Relaxed point defects in Bi2Sn5O13 (P-1)

Each is one defect in a periodic cell, named by the atoms that it adds and removes. Nearby atoms may have rearranged, and its site needn't be the most stable one. Unless it was free, the lattice is the bulk crystal's, which may come from another functional.

One interstitial O atom (Bi12O79Sn30, charge -1, atomic moments summing to 0.9 μB), loosely relaxed in r2SCAN+rVV10:
121
Lattice="5.7577 7.6705 0.0205 -8.8299 3.9618 0.0005 -2.0185 -0.4798 18.4029" pbc="T T T"
O -1.801 1.641 0.072
O -2.792 5.44 0.095
O -3.831 9.335 0.074
O -4.319 3.048 0.728
O -5.288 6.946 0.672
O 2.543 6.863 0.686
Sn 3.266 4.962 1.081
Sn -4.543 5.056 1.067
Sn 2.233 8.84 1.091
Sn -0.467 2.014 1.61
Sn -2.5 9.72 1.617
Sn -1.483 5.838 1.668
O -8.582 4.051 1.919
O -1.692 7.868 1.933
O -0.635 4.016 1.969
O -2.195 1.573 2.641
O 2.135 4.907 2.744
O -5.769 4.993 2.651
O -3.244 5.396 2.653
O -4.204 9.233 2.652
O 1.143 8.634 2.776
O 0.603 2.247 3.315
O -1.329 10.055 3.294
O -0.419 6.147 3.398
Sn -7.433 4.353 3.65
Sn -0.615 8.151 3.715
Sn 0.493 4.276 3.79
Bi 3.334 6.397 4.113
Bi -3.52 2.502 4.155
Bi -4.668 6.354 4.175
O -8.958 3.85 4.937
O -1.155 3.783 4.956
O -2.181 7.708 4.961
O -6.176 4.925 5.141
O 1.911 3.485 5.172
O 1.423 5.648 5.188
O 0.494 9.006 5.209
O -2.692 1.273 5.755
O -3.724 5.198 5.825
O -4.759 9.106 5.754
Bi -0.508 1.442 6.365
Bi -1.567 5.326 6.375
Bi -2.601 9.2 6.405
Sn 2.315 4.728 6.879
Sn -5.444 4.846 7.026
Sn 1.321 8.63 7.02
O -4.728 2.974 7.418
O 2.021 6.771 7.45
O -5.756 6.831 7.459
O 0.493 4.324 7.59
O -7.303 4.379 7.597
O -0.526 8.173 7.619
O -0.97 -0.079 7.914
O -1.984 3.766 7.919
O -3.015 7.646 7.933
O -5.419 9.033 8.733
O -3.364 1.278 8.798
O -4.379 5.153 8.836
Sn -3.599 3.291 9.12
Sn 3.161 7.067 9.111
Sn -4.646 7.196 9.124
Sn -0.445 3.974 9.312
Sn -8.268 4.055 9.315
Sn -1.482 7.847 9.335
O 0.326 2.109 9.661
O -0.735 5.977 9.692
O -1.722 9.866 9.676
O -2.066 3.499 10.529
O -3.113 7.421 10.546
O -4.133 11.246 10.532
O -4.56 2.974 10.858
O 2.214 6.755 10.86
O -5.594 6.879 10.868
O 0.665 4.28 11.041
O -7.14 4.368 11.033
O -0.353 8.16 11.052
Sn -6.417 2.496 11.439
Sn -7.443 6.372 11.448
Sn 0.36 6.281 11.454
Bi -2.553 1.995 12.044
Bi -3.57 5.878 12.037
Bi -4.602 9.744 12.059
O -0.356 2.127 12.674
O -1.385 6.01 12.684
O -2.407 9.887 12.686
O -5.596 2.125 13.247
O -6.607 5.978 13.246
O 1.18 5.907 13.26
O -2.947 3.495 13.512
O 3.834 7.283 13.529
O -3.96 7.352 13.527
Bi -0.623 4.779 14.311
Bi -8.419 4.859 14.294
Bi -1.635 8.655 14.308
Sn -4.513 2.963 14.747
Sn -5.537 6.829 14.75
Sn 2.259 6.75 14.757
O -3.788 1.066 15.11
O -4.821 4.939 15.141
O -5.821 8.822 15.108
O -6.277 2.464 15.681
O 0.493 6.261 15.693
O -7.323 6.374 15.664
O -0.939 1.829 15.775
O -1.967 5.729 15.792
O -2.983 9.598 15.788
O -3.403 3.242 16.492
O 3.344 7.027 16.516
O -4.455 7.113 16.513
Sn -2.652 1.363 16.821
Sn -3.671 5.245 16.847
Sn -4.699 9.122 16.827
Sn -7.402 2.315 17.355
Sn -0.627 6.106 17.377
Sn -8.429 6.193 17.352
O 0.128 4.219 17.725
O -7.64 4.311 17.689
O -0.884 8.099 17.731
O -1.318 1.753 18.348
O -2.349 5.656 18.378
O -3.375 9.541 18.355

One interstitial Bi atom (Bi13O78Sn30, charge +5), loosely relaxed in r2SCAN+rVV10:
121
Lattice="5.7577 7.6705 0.0205 -8.8299 3.9618 0.0005 -2.0185 -0.4798 18.4029" pbc="T T T"
O -2.783 5.499 0.033
O -1.758 1.597 0.124
O -3.81 9.312 0.07
O -4.282 2.999 0.669
O 2.482 6.847 0.797
Sn -4.479 4.956 0.913
Sn 3.285 5.024 1.043
O -5.302 6.93 0.973
Sn 2.258 8.839 1.083
Sn -0.399 2.019 1.595
Sn -1.551 5.911 1.606
Sn -2.465 9.732 1.552
O -1.646 7.914 1.931
O -0.79 4.003 1.997
O -8.804 4.005 2.115
O -5.947 4.795 2.36
O -3.385 5.502 2.589
O -2.074 1.587 2.73
O -4.156 9.236 2.674
O 2.215 4.642 2.772
O 1.292 8.718 2.867
O 0.888 2.336 3.296
Bi -5.359 6.623 3.26
O -1.341 10.042 3.273
O -0.437 6.204 3.364
Sn 0.394 4.353 3.63
Sn -0.487 8.229 3.63
Sn -7.455 4.282 3.667
Bi 3.78 6.777 3.969
Bi -3.263 2.762 4.084
O -1.189 3.657 4.891
O -9.014 3.877 4.958
O -6.16 4.953 5.032
O -1.931 7.992 5.172
O 0.34 9.117 5.327
O 1.078 5.124 5.356
O -4.91 9.141 5.636
O -2.669 1.306 5.657
O -3.604 5.372 5.89
Bi -3.724 7.437 5.911
Bi -0.561 1.472 6.51
Bi -1.095 5.136 6.458
Bi -1.419 9.76 6.811
Sn -5.427 4.893 6.894
Sn 1.51 8.635 6.945
Sn 2.257 4.85 6.952
O -5.583 6.966 7.061
O -4.905 2.953 7.368
O 2.099 6.788 7.399
O -7.281 4.498 7.581
O 0.531 4.109 7.68
O -0.351 8.095 7.683
O -3.046 7.772 7.843
O -0.954 -0.112 7.92
O -1.954 3.661 7.899
O -3.288 1.318 8.697
O -4.419 5.208 8.669
O -5.532 8.966 8.739
Sn -3.629 3.322 9.111
Sn 3.179 7.064 9.174
Sn -4.669 7.194 9.197
O -1.618 9.859 9.274
Sn -0.489 3.912 9.442
Sn -8.281 4.036 9.359
Sn -1.467 7.782 9.368
O -0.644 5.953 9.609
O 0.276 2.054 9.719
O -2.143 3.544 10.549
O -3.102 7.36 10.463
O -4.092 11.058 10.512
O -4.601 2.969 10.785
O -5.636 6.792 10.846
O 2.183 6.829 10.859
O -7.155 4.286 11.022
O -0.401 8.164 11.033
O 0.672 4.259 11.084
Sn -6.387 2.473 11.476
Sn -7.455 6.327 11.501
Sn 0.374 6.277 11.472
Bi -2.544 1.968 12.115
Bi -3.496 5.744 12.138
Bi -4.57 9.674 12.187
O -2.386 9.805 12.648
O -0.366 2.098 12.692
O -1.356 5.975 12.665
O -5.545 2.068 13.236
O -6.599 5.914 13.259
O 1.181 5.947 13.277
O -2.98 3.544 13.486
O -3.918 7.298 13.529
O 3.876 7.315 13.536
Bi -8.429 4.825 14.325
Bi -0.525 4.76 14.335
Bi -1.605 8.572 14.3
Sn -5.533 6.818 14.744
Sn -4.521 2.955 14.757
Sn 2.28 6.768 14.763
O -5.755 8.839 15.02
O -3.745 1.078 15.087
O -4.818 4.93 15.135
O -6.261 2.401 15.662
O 0.558 6.201 15.749
O -7.334 6.433 15.66
O -0.942 1.837 15.794
O -1.919 5.725 15.78
O -2.963 9.555 15.756
O -3.417 3.225 16.516
O 3.345 7.02 16.531
O -4.449 7.112 16.508
Sn -2.652 1.356 16.818
Sn -3.631 5.245 16.791
Sn -4.69 9.118 16.773
Sn -7.4 2.273 17.296
Sn -8.433 6.19 17.326
Sn -0.629 6.093 17.379
O -7.583 4.339 17.61
O 0.155 4.185 17.78
O -0.893 8.063 17.769
O -3.387 9.647 18.326
O -1.27 1.702 18.374
O -2.333 5.602 18.384

One interstitial Bi atom (Bi13O78Sn30, charge +3), loosely relaxed in r2SCAN+rVV10:
121
Lattice="5.7577 7.6705 0.0205 -8.8299 3.9618 0.0005 -2.0185 -0.4798 18.4029" pbc="T T T"
O -2.811 5.535 0.017
O -1.768 1.602 0.092
O -3.811 9.305 0.08
O -4.259 3.026 0.645
O 2.485 6.884 0.745
Sn -4.491 4.975 0.941
O -5.365 6.947 0.925
Sn 3.269 5.065 1.043
Sn 2.262 8.866 1.102
Sn -0.425 2.04 1.577
Sn -1.567 5.937 1.597
Sn -2.488 9.757 1.582
O -1.659 7.943 1.935
O -0.785 4.028 1.969
O -8.715 4.061 2.033
O -5.934 4.737 2.379
O -3.375 5.529 2.587
O -2.097 1.654 2.696
O -4.204 9.298 2.677
O 2.163 4.751 2.75
O 1.273 8.735 2.854
Bi -5.515 6.654 3.229
O 0.911 2.379 3.255
O -0.416 6.224 3.303
O -1.417 10.026 3.359
Sn 0.364 4.387 3.631
Sn -0.467 8.235 3.639
Sn -7.486 4.292 3.673
Bi 3.621 6.684 4.112
Bi -3.237 2.84 4.152
O -1.183 3.657 4.876
O -9.067 3.898 4.92
O -6.244 5.034 5.067
O -1.71 7.847 5.215
O 1.077 5.127 5.348
O 0.417 9.235 5.333
O -2.643 1.338 5.697
Bi -3.708 7.256 5.713
O -4.95 9.233 5.695
O -3.565 5.044 5.983
Bi -0.487 1.436 6.514
Bi -1.162 5.1 6.502
Bi -1.448 9.574 6.594
Sn -5.4 4.83 6.926
Sn 2.295 4.843 6.945
Sn 1.541 8.675 6.992
O -5.598 6.914 7.174
O 2.053 6.794 7.436
O -4.887 2.916 7.493
O -7.272 4.446 7.581
O 0.561 4.12 7.687
O -0.334 8.122 7.69
O -2.988 7.686 7.775
O -0.936 -0.12 7.926
O -1.914 3.599 7.944
O -4.399 5.17 8.741
O -5.481 8.993 8.741
O -3.25 1.303 8.761
Sn -3.615 3.309 9.149
Sn -4.646 7.182 9.109
Sn 3.195 7.058 9.168
Sn -8.242 4.008 9.346
Sn -1.476 7.77 9.343
Sn -0.459 3.89 9.434
O -1.628 9.825 9.505
O -0.653 5.933 9.604
O 0.306 2.038 9.711
O -3.11 7.354 10.452
O -4.085 11.119 10.527
O -2.113 3.547 10.579
O -4.569 2.929 10.84
O -5.606 6.821 10.81
O 2.208 6.78 10.864
O -7.117 4.301 11.027
O -0.381 8.112 11.031
O 0.686 4.245 11.085
Sn -6.406 2.437 11.431
Sn -7.415 6.318 11.476
Sn 0.378 6.258 11.458
Bi -2.534 1.967 12.098
Bi -3.533 5.795 12.079
Bi -4.582 9.686 12.139
O -2.397 9.812 12.646
O -0.342 2.099 12.684
O -1.37 5.974 12.656
O -5.584 2.07 13.231
O -6.583 5.934 13.254
O 1.184 5.92 13.268
O -2.965 3.513 13.497
O -3.939 7.328 13.504
O 3.868 7.291 13.538
Bi -8.413 4.836 14.313
Bi -0.562 4.766 14.31
Bi -1.615 8.602 14.291
Sn -4.525 2.955 14.734
Sn -5.526 6.83 14.74
Sn 2.271 6.761 14.756
O -3.76 1.074 15.083
O -4.812 4.937 15.117
O -5.789 8.833 15.065
O -6.272 2.434 15.657
O 0.524 6.243 15.715
O -7.318 6.412 15.667
O -0.935 1.838 15.785
O -1.936 5.726 15.771
O -2.974 9.586 15.764
O -3.429 3.229 16.502
O 3.336 7.024 16.53
O -4.429 7.123 16.493
Sn -2.653 1.364 16.803
Sn -3.641 5.244 16.786
Sn -4.69 9.126 16.792
Sn -7.405 2.296 17.302
Sn -8.433 6.211 17.334
Sn -0.639 6.125 17.361
O -7.606 4.348 17.633
O 0.163 4.223 17.748
O -0.905 8.091 17.767
O -3.389 9.638 18.343
O -1.295 1.763 18.353
O -2.346 5.621 18.368

One interstitial Bi atom (Bi13O78Sn30, charge +4, atomic moments summing to 0.9 μB), loosely relaxed in r2SCAN+rVV10:
121
Lattice="5.7577 7.6705 0.0205 -8.8299 3.9618 0.0005 -2.0185 -0.4798 18.4029" pbc="T T T"
O -2.797 5.52 0.023
O -1.76 1.604 0.1
O -3.806 9.31 0.077
O -4.268 3.016 0.657
O 2.483 6.87 0.77
Sn -4.482 4.969 0.933
Sn 3.281 5.052 1.045
O -5.348 6.94 0.968
Sn 2.266 8.857 1.087
Sn -0.405 2.038 1.573
Sn -1.56 5.931 1.599
Sn -2.471 9.761 1.565
O -1.654 7.938 1.932
O -0.775 4.023 1.979
O -8.721 4.057 2.044
O -5.921 4.746 2.391
O -3.371 5.516 2.59
O -2.076 1.627 2.703
O -4.178 9.298 2.677
O 2.2 4.733 2.78
O 1.29 8.735 2.862
O 0.928 2.374 3.261
O -0.42 6.223 3.331
Bi -5.451 6.634 3.253
O -1.389 10.036 3.329
Sn 0.383 4.38 3.629
Sn -0.474 8.239 3.625
Sn -7.482 4.291 3.671
Bi -3.23 2.801 4.106
Bi 3.661 6.689 4.066
O -1.177 3.66 4.879
O -9.058 3.882 4.927
O -6.235 5.008 5.07
O -1.806 7.913 5.198
O 0.373 9.175 5.334
O 1.09 5.129 5.355
O -2.659 1.32 5.672
O -4.923 9.178 5.684
Bi -3.721 7.326 5.811
O -3.595 5.181 5.969
Bi -0.523 1.429 6.516
Bi -1.109 5.115 6.485
Bi -1.434 9.64 6.654
Sn -5.439 4.855 6.929
Sn 2.279 4.839 6.961
Sn 1.533 8.66 6.973
O -5.596 6.933 7.144
O -4.884 2.936 7.425
O 2.074 6.789 7.415
O -7.294 4.452 7.588
O 0.544 4.107 7.679
O -0.341 8.122 7.691
O -3.014 7.732 7.795
O -0.948 -0.136 7.924
O -1.937 3.635 7.918
O -3.259 1.31 8.728
O -4.423 5.182 8.718
O -5.507 8.982 8.747
Sn -3.625 3.315 9.133
Sn 3.183 7.06 9.176
Sn -4.659 7.186 9.154
Sn -0.479 3.895 9.437
Sn -8.266 4.012 9.36
Sn -1.471 7.773 9.359
O -1.619 9.835 9.465
O -0.643 5.939 9.591
O 0.289 2.043 9.705
O -3.105 7.342 10.453
O -4.096 11.098 10.526
O -2.131 3.545 10.564
O -4.585 2.929 10.812
O -5.622 6.816 10.83
O 2.193 6.796 10.863
O -7.133 4.302 11.026
O -0.392 8.117 11.043
O 0.677 4.247 11.077
Sn -6.41 2.445 11.435
Sn -7.434 6.32 11.484
Sn 0.373 6.258 11.465
Bi -2.542 1.96 12.103
Bi -3.519 5.766 12.111
Bi -4.581 9.679 12.165
O -2.399 9.809 12.643
O -0.356 2.098 12.681
O -1.367 5.96 12.658
O -5.581 2.08 13.227
O -6.595 5.932 13.257
O 1.181 5.924 13.272
O -2.973 3.524 13.486
O -3.93 7.316 13.512
O 3.867 7.302 13.536
Bi -8.419 4.83 14.31
Bi -0.547 4.757 14.322
Bi -1.607 8.597 14.29
Sn -4.525 2.959 14.735
Sn -5.528 6.828 14.739
Sn 2.272 6.764 14.757
O -5.771 8.838 15.043
O -3.759 1.077 15.077
O -4.811 4.938 15.118
O -6.265 2.426 15.657
O 0.541 6.221 15.731
O -7.323 6.423 15.662
O -0.937 1.841 15.78
O -1.927 5.725 15.775
O -2.966 9.578 15.758
O -3.424 3.23 16.5
O 3.341 7.025 16.528
O -4.438 7.12 16.499
Sn -2.653 1.364 16.799
Sn -3.637 5.247 16.785
Sn -4.686 9.125 16.779
Sn -7.398 2.291 17.296
Sn -8.432 6.205 17.323
Sn -0.633 6.112 17.369
O -7.595 4.351 17.63
O 0.164 4.207 17.767
O -0.895 8.082 17.765
O -1.283 1.748 18.349
O -3.382 9.641 18.33
O -2.341 5.618 18.375

One interstitial Sn atom (Bi12O78Sn31, charge +4), loosely relaxed in r2SCAN+rVV10:
121
Lattice="5.7577 7.6705 0.0205 -8.8299 3.9618 0.0005 -2.0185 -0.4798 18.4029" pbc="T T T"
O -1.764 1.564 0.136
O 0.782 2.266 0.141
O -2.789 5.566 0.143
O -0.247 6.169 0.115
O -3.787 9.373 0.099
Sn 0.385 4.247 0.332
O 2.551 6.866 0.609
O -5.205 7 0.594
O -4.228 3.09 0.694
Sn 3.349 5.02 1.081
Sn -4.565 5.054 1.112
Sn 2.181 8.849 1.122
Sn -2.478 9.768 1.64
Sn -0.585 1.807 1.774
Sn -1.651 5.993 1.775
O -0.935 3.947 1.871
O -8.486 4.046 1.978
O 1.601 4.549 1.971
O -1.756 7.944 2.024
O -2.262 1.363 2.747
O -5.751 5.034 2.722
O -3.3 5.443 2.742
O 1.037 8.761 2.742
O -4.326 9.372 2.707
O -0.309 6.176 3.312
O 0.561 2.29 3.377
O -1.417 10.066 3.413
Sn 0.409 4.29 3.722
Sn -7.383 4.383 3.735
Sn -0.604 8.2 3.77
Bi -3.52 2.539 4.206
Bi -4.613 6.433 4.256
Bi 3.635 6.598 4.421
O -9.013 3.921 4.93
O -1.182 3.865 4.906
O 1.919 4.808 4.895
O -2.126 7.624 4.99
O -6.316 5.214 5.212
O 0.521 9.061 5.219
O -2.668 1.3 5.765
O -3.762 5.1 5.752
O -4.593 9.149 5.9
Bi -1.622 5.313 6.433
Bi -0.49 1.514 6.469
Bi -2.417 9.16 6.475
Sn 2.391 4.747 6.914
Sn -5.462 4.835 7.032
Sn 1.342 8.646 7.027
O 2.113 6.766 7.262
O -5.683 6.859 7.339
O -4.727 2.974 7.416
O 0.529 4.277 7.477
O -7.321 4.379 7.567
O -0.489 8.093 7.578
O -0.961 -0.051 7.908
O -1.932 3.651 7.877
O -2.963 7.621 7.907
O -3.394 1.244 8.79
O -4.323 5.168 8.764
O -5.436 9.026 8.751
Sn -3.574 3.288 9.108
Sn 3.181 7.069 9.078
Sn -4.605 7.196 9.086
Sn -8.241 4.033 9.315
Sn -0.376 3.954 9.273
Sn -1.432 7.81 9.325
O 0.387 2.1 9.624
O -0.646 5.953 9.621
O -1.674 9.843 9.608
O -2.024 3.528 10.491
O -3.071 7.406 10.507
O -4.109 11.237 10.507
O 2.269 6.763 10.841
O -5.524 6.852 10.835
O -4.515 2.991 10.859
O -7.114 4.342 11.013
O 0.733 4.263 11.003
O -0.311 8.134 11.012
Sn -6.384 2.466 11.378
Sn 0.42 6.263 11.41
Sn -7.369 6.356 11.417
Bi -2.494 2.012 11.995
Bi -3.543 5.854 11.967
Bi -4.606 9.767 12.02
O -1.331 6.004 12.642
O -0.286 2.176 12.669
O -2.395 9.91 12.659
O -5.591 2 13.182
O -6.481 5.861 13.197
O 1.252 5.882 13.227
O -2.925 3.478 13.533
O -3.871 7.304 13.522
O 3.879 7.36 13.504
Bi -8.401 4.8 14.187
Bi -0.569 4.807 14.235
Bi -1.706 8.604 14.236
Sn -4.573 2.932 14.599
Sn -5.476 6.833 14.676
Sn 2.334 6.79 14.705
O -5.766 8.842 15.083
O -3.714 1.196 15.216
O -4.75 4.844 15.234
O -7.268 6.404 15.541
O 0.542 6.373 15.582
O -6.236 2.452 15.662
O -2.959 9.621 15.783
O -0.846 1.696 15.902
O -1.932 5.792 15.859
O 3.31 7.01 16.538
O -4.466 7.123 16.496
Sn -4.663 9.136 16.811
Sn -2.591 1.314 16.886
Sn -3.666 5.32 16.861
O -2.89 3.394 17.11
Sn -8.215 6.139 17.244
Sn -0.509 6.29 17.237
Sn -7.376 2.34 17.32
O 0.046 4.209 17.621
O -7.605 4.302 17.729
O -0.924 8.145 17.776
O -3.352 9.564 18.366

One interstitial Sn atom (Bi12O78Sn31, charge +2), loosely relaxed in r2SCAN+rVV10:
121
Lattice="5.7577 7.6705 0.0205 -8.8299 3.9618 0.0005 -2.0185 -0.4798 18.4029" pbc="T T T"
O -2.806 5.477 0.04
O -1.775 1.6 0.09
O -3.827 9.328 0.086
O -4.257 3.024 0.639
O -5.343 6.927 0.719
O 2.5 6.869 0.736
Sn -4.545 4.986 0.926
Sn 3.252 5.003 1.039
Sn 2.251 8.851 1.104
Sn -0.426 2.044 1.577
Sn -1.556 5.928 1.604
Sn -2.498 9.761 1.591
O -1.669 7.934 1.931
O -0.762 4.046 1.962
O -8.666 4.07 1.979
O -5.81 4.654 2.474
O -3.371 5.542 2.579
O -2.123 1.653 2.669
O -4.204 9.25 2.671
O 2.173 4.874 2.773
O 1.239 8.727 2.868
O 0.834 2.365 3.244
O -0.453 6.209 3.356
Bi -5.209 6.608 3.444
O -1.444 10.028 3.374
Sn -7.457 4.334 3.638
Sn 0.403 4.369 3.64
Sn -0.525 8.225 3.657
Bi -3.272 2.772 4.122
Bi 3.509 6.507 4.127
O -1.169 3.669 4.877
O -9.028 3.906 4.896
O -6.201 5.079 5.064
O -1.86 7.867 5.209
O 1.259 5.163 5.275
O 0.356 9.195 5.34
O -2.677 1.325 5.685
Sn -3.751 7.276 5.804
O -4.832 9.217 5.798
O -3.517 5.138 6.062
Bi -0.488 1.41 6.449
Bi -1.25 5.119 6.474
Bi -1.553 9.569 6.559
Sn -5.381 4.853 6.937
Sn 2.311 4.843 6.965
Sn 1.515 8.685 6.997
O -5.577 6.925 7.213
O 2.047 6.804 7.446
O -4.844 2.943 7.475
O -7.26 4.459 7.576
O 0.563 4.126 7.655
O -0.356 8.149 7.688
O -2.998 7.702 7.784
O -0.93 -0.118 7.923
O -1.925 3.65 7.949
O -3.249 1.316 8.758
O -4.42 5.176 8.785
O -5.489 9.009 8.779
Sn -3.61 3.323 9.146
Sn -4.643 7.197 9.125
Sn 3.198 7.079 9.166
Sn -8.237 4.023 9.336
Sn -1.48 7.78 9.339
Sn -0.445 3.9 9.406
O -1.645 9.833 9.536
O -0.652 5.942 9.604
O 0.323 2.053 9.707
O -3.103 7.362 10.466
O -4.086 11.157 10.533
O -2.095 3.54 10.57
O -4.559 2.929 10.841
O -5.595 6.849 10.836
O 2.212 6.802 10.87
O -7.106 4.314 11.018
O -0.378 8.118 11.028
O 0.692 4.254 11.068
Sn -6.403 2.446 11.426
Sn -7.411 6.328 11.476
Sn 0.381 6.262 11.453
Bi -2.535 1.978 12.087
Bi -3.544 5.802 12.074
Bi -4.58 9.702 12.12
O -2.394 9.822 12.646
O -0.334 2.107 12.683
O -1.37 5.976 12.654
O -5.578 2.071 13.223
O -6.565 5.917 13.243
O 1.19 5.909 13.26
O -2.968 3.52 13.495
O -3.938 7.325 13.512
O 3.868 7.284 13.535
Bi -8.41 4.834 14.309
Bi -0.573 4.77 14.315
Bi -1.614 8.597 14.287
Sn -4.527 2.951 14.733
Sn -5.532 6.824 14.739
Sn 2.272 6.754 14.752
O -3.758 1.069 15.08
O -4.822 4.93 15.126
O -5.799 8.825 15.075
O -6.276 2.416 15.648
O -7.338 6.413 15.633
O 0.51 6.261 15.698
O -0.942 1.83 15.77
O -1.95 5.728 15.776
O -2.978 9.547 15.766
O -3.424 3.225 16.491
O 3.343 7.019 16.52
O -4.462 7.105 16.508
Sn -2.655 1.357 16.808
Sn -3.654 5.235 16.803
Sn -4.698 9.113 16.805
Sn -7.405 2.277 17.303
Sn -8.429 6.208 17.318
Sn -0.636 6.12 17.366
O -7.634 4.305 17.591
O 0.131 4.234 17.721
O -0.9 8.082 17.762
O -1.306 1.775 18.336
O -3.386 9.593 18.344
O -2.357 5.645 18.369

One interstitial Sn atom (Bi12O78Sn31, charge +3, atomic moments summing to 0.8 μB), loosely relaxed in r2SCAN+rVV10:
121
Lattice="5.7577 7.6705 0.0205 -8.8299 3.9618 0.0005 -2.0185 -0.4798 18.4029" pbc="T T T"
O -1.769 1.561 0.137
O 0.787 2.258 0.132
O -2.793 5.565 0.145
O -0.247 6.174 0.109
O -3.786 9.375 0.105
Sn 0.383 4.244 0.33
O 2.549 6.866 0.621
O -5.203 6.997 0.606
O -4.237 3.088 0.707
Sn 3.348 5.018 1.091
Sn -4.566 5.056 1.112
Sn 2.178 8.845 1.123
Sn -2.472 9.766 1.643
Sn -0.583 1.806 1.775
Sn -1.647 5.989 1.777
O -0.94 3.942 1.883
O -8.481 4.044 1.988
O 1.593 4.543 1.98
O -1.755 7.943 2.039
O -5.752 5.035 2.733
O -4.319 9.372 2.726
O -2.257 1.356 2.764
O -3.296 5.441 2.757
O 1.037 8.765 2.755
O -0.31 6.176 3.34
O 0.552 2.279 3.407
O -1.417 10.062 3.436
Sn 0.406 4.286 3.721
Sn -7.383 4.379 3.744
Sn -0.602 8.195 3.779
Bi -3.521 2.544 4.193
Bi -4.617 6.433 4.247
Bi 3.629 6.596 4.411
O -9.016 3.912 4.944
O -1.179 3.862 4.921
O 1.921 4.796 4.905
O -2.125 7.624 5.008
O -6.313 5.205 5.222
O 0.521 9.06 5.23
O -2.667 1.314 5.771
O -3.76 5.109 5.759
O -4.59 9.15 5.902
Bi -1.627 5.324 6.425
Bi -0.496 1.522 6.459
Bi -2.421 9.172 6.472
Sn 2.395 4.748 6.913
Sn -5.457 4.837 7.033
Sn 1.347 8.651 7.029
O 2.115 6.768 7.265
O -5.685 6.86 7.347
O -4.73 2.976 7.427
O 0.535 4.281 7.484
O -7.315 4.381 7.574
O -0.481 8.094 7.585
O -0.96 -0.048 7.905
O -1.931 3.656 7.877
O -2.962 7.628 7.907
O -5.43 9.029 8.749
O -3.386 1.247 8.791
O -4.315 5.172 8.765
Sn -3.569 3.291 9.11
Sn 3.185 7.07 9.077
Sn -4.6 7.199 9.085
Sn -8.243 4.033 9.312
Sn -0.379 3.953 9.271
Sn -1.433 7.811 9.325
O 0.38 2.098 9.623
O -0.653 5.951 9.622
O -1.675 9.843 9.608
O -2.021 3.526 10.493
O -3.07 7.407 10.509
O -4.108 11.232 10.506
O 2.264 6.76 10.831
O -5.529 6.855 10.825
O -4.518 2.992 10.852
O -7.113 4.342 11.006
O 0.735 4.263 10.994
O -0.308 8.134 11.007
Sn -6.385 2.467 11.38
Sn 0.417 6.261 11.409
Sn -7.371 6.355 11.414
Bi -2.486 2.006 12
Bi -3.54 5.85 11.971
Bi -4.6 9.758 12.023
O -1.332 6.001 12.637
O -0.285 2.169 12.664
O -2.394 9.9 12.651
O -5.582 2.009 13.175
O -6.473 5.868 13.181
O 1.255 5.881 13.213
O -2.923 3.483 13.518
O -3.873 7.31 13.509
O 3.88 7.358 13.49
Bi -8.398 4.795 14.196
Bi -0.576 4.806 14.246
Bi -1.7 8.606 14.245
Sn -4.567 2.935 14.603
Sn -5.479 6.836 14.67
Sn 2.33 6.792 14.697
O -5.767 8.844 15.063
O -3.711 1.193 15.195
O -4.753 4.853 15.216
O -7.272 6.4 15.524
O -6.24 2.451 15.649
O 0.533 6.381 15.563
O -1.94 5.798 15.836
O -2.966 9.62 15.772
O -0.848 1.687 15.88
O 3.303 7.005 16.529
O -4.474 7.125 16.49
Sn -4.669 9.136 16.811
Sn -2.594 1.314 16.882
Sn -3.669 5.319 16.859
O -2.893 3.393 17.099
Sn -8.216 6.143 17.24
Sn -0.51 6.286 17.235
Sn -7.376 2.341 17.318
O 0.048 4.211 17.613
O -7.599 4.303 17.716
O -0.92 8.149 17.763
O -3.35 9.564 18.363
